Relaxed structures: Mo3InO9

A uniaxial stress strained Mo3InO9 along [0001]. Positive strain is tensile. Indices refer to the conventional cell of the ordered crystal (P6mm). The atoms and the rest of the lattice relaxed, so that the only stress is the imposed one.

Mo3InO9 (P6mm), +1.2% uniaxial strain along [0001], spin-polarized, relaxed in r2SCAN (VASP):
{"group": "P6mm", "cell": {"a": 7.269, "c": 4.099}, "sites": [["In", "1a", 0, 0, 0.9717], ["Mo", "3c", 0, 0.5, 0.7236], ["O", "3c", 0, 0.5, 0.3068], ["O", "6e", 0.2084, 0.4168, 0.8105]]}

Mo3InO9 (P6mm), +1.2% uniaxial strain along [0001], spin-polarized, relaxed in PBEsol (VASP):
{"group": "P6mm", "cell": {"a": 7.282, "c": 4.011}, "sites": [["In", "1a", 0, 0, 0.9379], ["Mo", "3c", 0, 0.5, 0.7335], ["O", "3c", 0, 0.5, 0.3039], ["O", "6e", 0.2086, 0.4172, 0.8127]]}

Mo3InO9 (P6mm), +2.4% uniaxial strain along [0001], spin-polarized, relaxed in r2SCAN (VASP):
{"group": "P6mm", "cell": {"a": 7.259, "c": 4.148}, "sites": [["In", "1a", 0, 0, 0.9729], ["Mo", "3c", 0, 0.5, 0.721], ["O", "3c", 0, 0.5, 0.3096], ["O", "6e", 0.2085, 0.4169, 0.8102]]}

Mo3InO9 (P6mm), +2.4% uniaxial strain along [0001], spin-polarized, relaxed in PBEsol (VASP):
{"group": "P6mm", "cell": {"a": 7.269, "c": 4.058}, "sites": [["In", "1a", 0, 0, 0.9408], ["Mo", "3c", 0, 0.5, 0.73], ["O", "3c", 0, 0.5, 0.3065], ["O", "6e", 0.2086, 0.4171, 0.8126]]}

Mo3InO9 (P6mm), +3.6% uniaxial strain along [0001], spin-polarized, relaxed in r2SCAN (VASP):
{"group": "P6mm", "cell": {"a": 7.248, "c": 4.196}, "sites": [["In", "1a", 0, 0, 0.9738], ["Mo", "3c", 0, 0.5, 0.7185], ["O", "3c", 0, 0.5, 0.3125], ["O", "6e", 0.2085, 0.417, 0.8099]]}

Mo3InO9 (P6mm), +3.6% uniaxial strain along [0001], spin-polarized, relaxed in PBEsol (VASP):
{"group": "P6mm", "cell": {"a": 7.258, "c": 4.106}, "sites": [["In", "1a", 0, 0, 0.943], ["Mo", "3c", 0, 0.5, 0.7269], ["O", "3c", 0, 0.5, 0.3093], ["O", "6e", 0.2086, 0.4171, 0.8124]]}

Mo3InO9 (P6mm), +3.6% uniaxial strain along [0001], other dimensions held, spin-polarized, relaxed in r2SCAN (VASP):
{"group": "P6mm", "cell": {"a": 7.281, "c": 4.196}, "sites": [["In", "1a", 0, 0, 0.9671], ["Mo", "3c", 0, 0.5, 0.7203], ["O", "3c", 0, 0.5, 0.3142], ["O", "6e", 0.2089, 0.4179, 0.8092]]}

Mo3InO9 (P6mm), +3.6% uniaxial strain along [0001], other dimensions held, spin-polarized, relaxed in PBEsol (VASP):
{"group": "P6mm", "cell": {"a": 7.296, "c": 4.106}, "sites": [["In", "1a", 0, 0, 0.9343], ["Mo", "3c", 0, 0.5, 0.7291], ["O", "3c", 0, 0.5, 0.3114], ["O", "6e", 0.2092, 0.4183, 0.8117]]}
